Relaxed structures from a DFT study of an interstitial N2 molecule in amorphous In-Ga oxide (In:Ga = 3:1)

They can include metastable forms and reference structures, such as a clean host or a free molecule. Learned potentials proposed many of the starting structures, and made any amorphous part.

A periodic cell (Ga18In54N2O108), relaxed in r2SCAN:
182
Lattice="13.2832 0 0 0 13.2832 0 0 0 13.2832" pbc="T T T"
O 13.163 0.433 0.034
In 10.822 2.055 0.063
In 0.694 2.559 0.126
O 6.912 4.732 0.068
O 7.925 12.409 0.095
O 5.112 2.284 0.267
O 3.953 4.781 0.278
O 12.921 11.134 0.297
O 10.3 11.484 0.263
O 13.083 5.262 0.385
O 5.689 7.517 0.356
In 12.263 7.309 0.874
O 5.164 12.64 0.939
Ga 9.33 12.764 1.235
In 9.51 5.446 1.335
Ga 11.371 10.201 1.331
In 3.792 1.025 1.399
O 2.147 12.936 1.432
O 12.224 2.888 1.522
O 3.069 8.803 1.473
Ga 8.367 8.861 1.512
In 6.633 3.38 1.647
O 10.514 0.788 1.676
O 7.481 1.489 1.675
O 6.811 9.789 1.715
In 2.925 10.994 1.858
O 1.707 3.155 2.039
In 0.137 12.532 2.041
O 8.513 7.128 2.05
In 5.139 8.489 2.104
In 3.235 4.708 2.35
O 12.229 8.762 2.376
O 9.753 9.634 2.439
In 6.401 11.67 2.437
In 13.04 4.68 2.503
O 1.455 5.87 2.53
O 11.281 6.026 2.458
O 8.193 4.476 2.704
O 4.968 3.62 2.825
O 11.735 11.474 2.78
O 4.02 6.634 2.935
O 4.601 10.571 2.932
O 1.199 10.87 2.854
O 8.556 12.305 2.895
In 2.139 7.756 3.051
In 11.597 1.862 3.312
O 3.35 1.153 3.401
O 13.276 0.651 3.664
In 7.924 0.962 3.712
In 10.736 7.857 3.708
In 7.544 6.202 3.754
O 6.065 13.159 3.844
O 6.223 7.907 3.876
In 1.603 2.287 4.017
In 10.045 11.222 4.013
In 13.148 10.008 4.071
O 9.762 2.007 4.187
O 12.866 3.437 4.242
O 0.633 8.077 4.361
Ga 4.42 0.218 4.538
O 3.545 8.654 4.573
Ga 4.61 7.054 4.686
O 7.06 2.525 4.847
O 8.839 7.726 4.791
Ga 4.459 10.272 4.828
In 5.126 3.495 4.901
O 2.983 3.88 4.879
O 5.695 5.562 4.922
O 11.297 9.583 4.916
O 6.324 10.422 4.928
Ga 7.39 8.872 5.211
O 3.726 11.969 5.264
In 8.957 3.461 5.375
O 11.431 6.713 5.367
O 8.768 10.343 5.52
O 8.234 5.345 5.562
O 0.475 11.278 5.664
O 10.99 12.319 5.696
O 8.235 0.158 5.841
O 4.586 1.555 5.847
In 13.079 13.273 5.839
O 1.509 1.425 5.952
In 0.033 7.178 6.104
O 11.826 1.68 6.292
O 3.576 6.701 6.326
In 7.313 11.658 6.319
In 12.381 3.713 6.416
O 0.623 5.2 6.44
In 9.71 6.59 6.569
In 2.624 4.883 6.741
O 6.545 7.966 6.651
In 10.51 10.21 6.747
In 6.676 1.555 6.84
O 10.399 4.4 6.807
O 4.346 9.817 6.75
In 10.083 0.607 6.862
Ga 3.051 1.693 6.91
In 6.486 5.819 6.895
O 5.943 3.716 6.992
Ga 3.132 8.402 6.992
O 1.34 8.728 6.957
O 8.71 2.294 7.264
Ga 0.698 10.469 7.279
O 5.885 12.819 7.287
In 3.95 11.849 7.368
O 10.254 8.338 7.697
O 3.148 3.225 7.94
O 13.2 12.732 7.961
O 12.333 10.091 8.136
O 7.438 10.496 8.092
O 3.266 0.4 8.172
O 8.234 5.938 8.174
O 12.842 7.045 8.202
O 9.912 11.645 8.173
In 5.832 9.189 8.329
O 2.109 11.117 8.256
In 8.945 3.932 8.51
O 12.856 3.874 8.588
O 5.362 5.749 8.727
O 3.742 8.371 8.825
Ga 11.755 8.401 8.781
O 6.233 1.695 8.902
O 10.831 0.775 9.064
In 5.402 3.569 9.077
O 2.121 5.413 9.081
Ga 0.229 5.582 9.06
N 10.645 5.963 9.056
O 4.82 11.134 9.236
In 11.675 12.046 9.187
In 1.529 13.156 9.17
Ga 8.557 11.116 9.379
In 5.88 13.035 9.52
In 12.081 2.354 9.841
O 6.836 8.156 9.823
O 0.842 1.704 9.945
In 2.109 3.358 9.896
O 7.294 4.257 9.925
Ga 7.143 6.277 9.886
O 7.962 12.798 9.897
In 3.864 6.589 9.952
In 3.01 10.23 9.976
N 10.637 5.699 10.122
O 9.972 3.132 10.165
In 9.18 1.075 10.509
O 11.538 8.424 10.558
O 4.07 3.424 10.695
O 9.357 10.406 10.846
O 2.396 12.272 10.783
O 13.12 5.652 10.858
O 1.428 9.376 10.957
O 12.409 11.608 11.024
O 5.632 6.331 11.246
O 8.511 6.354 11.221
O 4.311 9.412 11.547
O 5.337 13.278 11.498
In 9.838 8.034 11.741
In 8.202 4.105 11.793
O 3.003 6.865 11.797
In 6.266 8.513 11.826
In 12.868 9.584 11.825
O 6.666 10.585 11.794
O 12.281 2.874 11.941
O 10.609 0.482 11.98
O 7.984 1.987 11.958
O 1.826 3.843 12.046
In 11.635 4.861 12.149
In 1.318 5.898 12.345
In 4.857 11.445 12.311
Ga 8.413 10.873 12.376
Ga 3.697 3.175 12.513
Ga 11.779 12.404 12.594
In 1.734 12.799 12.616
In 2.599 8.78 12.664
O 2.61 1.582 12.946
O 8.41 8.999 12.945
In 6.603 0.789 13.014
Ga 5.4 5.804 12.996
O 10.61 6.47 13.025
O 0.675 7.886 13.082
O 11.3 8.997 13.134
O 2.918 10.997 13.069
O 9.86 3.921 13.152

A periodic cell (Ga18In54N2O108), relaxed in HSE06:
182
Lattice="13.2832 0 0 0 13.2832 0 0 0 13.2832" pbc="T T T"
O 13.168 0.44 0.04
O 6.881 4.704 0.047
In 10.825 2.072 0.057
In 0.698 2.551 0.125
O 7.953 12.411 0.085
O 5.098 2.264 0.268
O 3.948 4.77 0.27
O 12.962 11.152 0.283
O 10.35 11.509 0.289
O 13.102 5.274 0.391
O 5.67 7.514 0.352
In 12.28 7.318 0.875
O 5.185 12.64 0.933
Ga 9.351 12.764 1.237
In 9.536 5.457 1.347
Ga 11.389 10.208 1.338
In 3.793 0.992 1.382
O 2.151 12.911 1.433
O 12.231 2.898 1.508
O 3.066 8.787 1.477
Ga 8.385 8.87 1.533
In 6.621 3.387 1.646
O 10.483 0.834 1.671
O 7.454 1.503 1.687
O 6.825 9.779 1.761
In 2.912 10.964 1.866
O 1.703 3.159 2.045
O 8.547 7.137 2.067
In 5.144 8.483 2.109
In 0.145 12.53 2.055
In 3.239 4.703 2.336
O 12.232 8.757 2.381
In 6.4 11.668 2.432
In 13.053 4.677 2.502
O 11.301 6.027 2.454
O 9.772 9.646 2.451
O 1.467 5.854 2.563
O 8.177 4.506 2.669
O 4.978 3.658 2.834
O 11.748 11.478 2.781
O 4.022 6.627 2.941
O 4.6 10.57 2.926
O 1.2 10.88 2.872
O 8.572 12.318 2.895
In 2.154 7.737 3.064
In 11.591 1.879 3.294
O 3.368 1.146 3.379
O 13.256 0.663 3.651
In 7.928 0.967 3.708
In 10.742 7.873 3.711
In 7.556 6.205 3.755
O 6.08 13.145 3.842
O 6.231 7.889 3.874
In 1.61 2.276 3.999
In 10.058 11.234 4.017
In 13.159 10.005 4.081
O 9.764 2.028 4.186
O 12.852 3.438 4.232
O 0.656 8.087 4.37
Ga 4.433 0.218 4.528
O 3.57 8.649 4.564
Ga 4.617 7.045 4.689
O 8.845 7.729 4.797
Ga 4.469 10.269 4.829
O 7.061 2.519 4.851
In 5.132 3.501 4.905
O 2.991 3.852 4.894
O 5.699 5.563 4.946
O 11.303 9.602 4.914
O 6.329 10.408 4.95
Ga 7.392 8.864 5.218
O 3.752 11.968 5.267
In 8.947 3.455 5.389
O 11.436 6.741 5.364
O 8.775 10.353 5.519
O 8.243 5.343 5.551
O 0.46 11.286 5.669
O 10.985 12.339 5.698
O 4.59 1.555 5.834
In 13.076 13.28 5.84
O 8.237 0.164 5.857
O 1.516 1.407 5.913
In 0.036 7.178 6.104
O 11.835 1.685 6.311
O 3.547 6.697 6.317
In 7.318 11.661 6.317
In 12.366 3.719 6.408
O 0.611 5.2 6.428
In 9.717 6.583 6.555
In 2.606 4.875 6.718
O 6.545 7.958 6.655
In 10.508 10.199 6.743
In 6.673 1.554 6.839
O 10.393 4.407 6.798
O 4.338 9.813 6.755
In 10.088 0.624 6.853
Ga 3.046 1.7 6.884
In 6.494 5.812 6.905
O 5.95 3.715 6.998
Ga 3.126 8.398 6.995
O 1.337 8.731 6.951
O 8.708 2.303 7.263
Ga 0.7 10.474 7.28
O 5.891 12.816 7.285
In 3.955 11.851 7.369
O 10.266 8.326 7.678
O 3.119 3.228 7.917
O 13.219 12.727 7.965
O 3.243 0.397 8.138
O 12.335 10.086 8.128
O 7.426 10.508 8.093
O 8.234 5.922 8.172
O 12.845 7.044 8.204
O 9.934 11.615 8.182
In 5.83 9.192 8.315
O 2.114 11.114 8.257
In 8.94 3.928 8.512
O 12.813 3.889 8.576
O 5.355 5.733 8.731
O 3.739 8.365 8.822
Ga 11.754 8.4 8.777
O 6.199 1.691 8.884
O 10.841 0.77 9.064
In 5.414 3.571 9.084
O 2.104 5.396 9.096
Ga 0.217 5.574 9.063
N 10.631 5.973 9.081
O 4.81 11.148 9.239
In 11.69 12.052 9.171
In 1.536 13.174 9.17
Ga 8.562 11.128 9.368
In 5.894 13.036 9.515
In 12.075 2.365 9.828
O 6.793 8.15 9.821
O 0.838 1.73 9.9
In 2.123 3.354 9.89
O 7.299 4.261 9.936
Ga 7.147 6.28 9.896
In 3.858 6.587 9.936
O 7.974 12.817 9.87
In 2.997 10.237 9.974
O 9.964 3.111 10.142
N 10.639 5.666 10.126
In 9.197 1.069 10.521
O 11.511 8.445 10.553
O 4.068 3.394 10.689
O 2.354 12.281 10.794
O 13.107 5.648 10.861
O 9.3 10.408 10.854
O 1.42 9.406 10.976
O 12.366 11.604 11.02
O 5.614 6.332 11.245
O 8.507 6.368 11.227
O 4.276 9.418 11.534
O 5.379 13.253 11.497
In 8.196 4.099 11.802
O 2.983 6.868 11.768
In 9.838 8.032 11.764
In 6.204 8.496 11.81
In 12.856 9.598 11.813
O 12.276 2.881 11.931
O 6.62 10.54 11.877
O 10.617 0.5 11.991
O 7.987 1.985 11.955
O 1.824 3.832 12.043
In 11.653 4.862 12.177
In 1.316 5.89 12.322
In 4.839 11.453 12.317
Ga 8.372 10.855 12.381
Ga 3.692 3.156 12.511
Ga 11.786 12.414 12.598
In 1.707 12.766 12.636
In 2.586 8.772 12.661
In 6.615 0.791 13.02
O 2.598 1.571 12.958
Ga 5.392 5.796 12.992
O 10.629 6.474 13.03
O 8.446 9.013 12.976
O 9.861 3.937 13.149
O 0.683 7.869 13.075
O 11.329 9.005 13.139
O 2.93 10.993 13.083
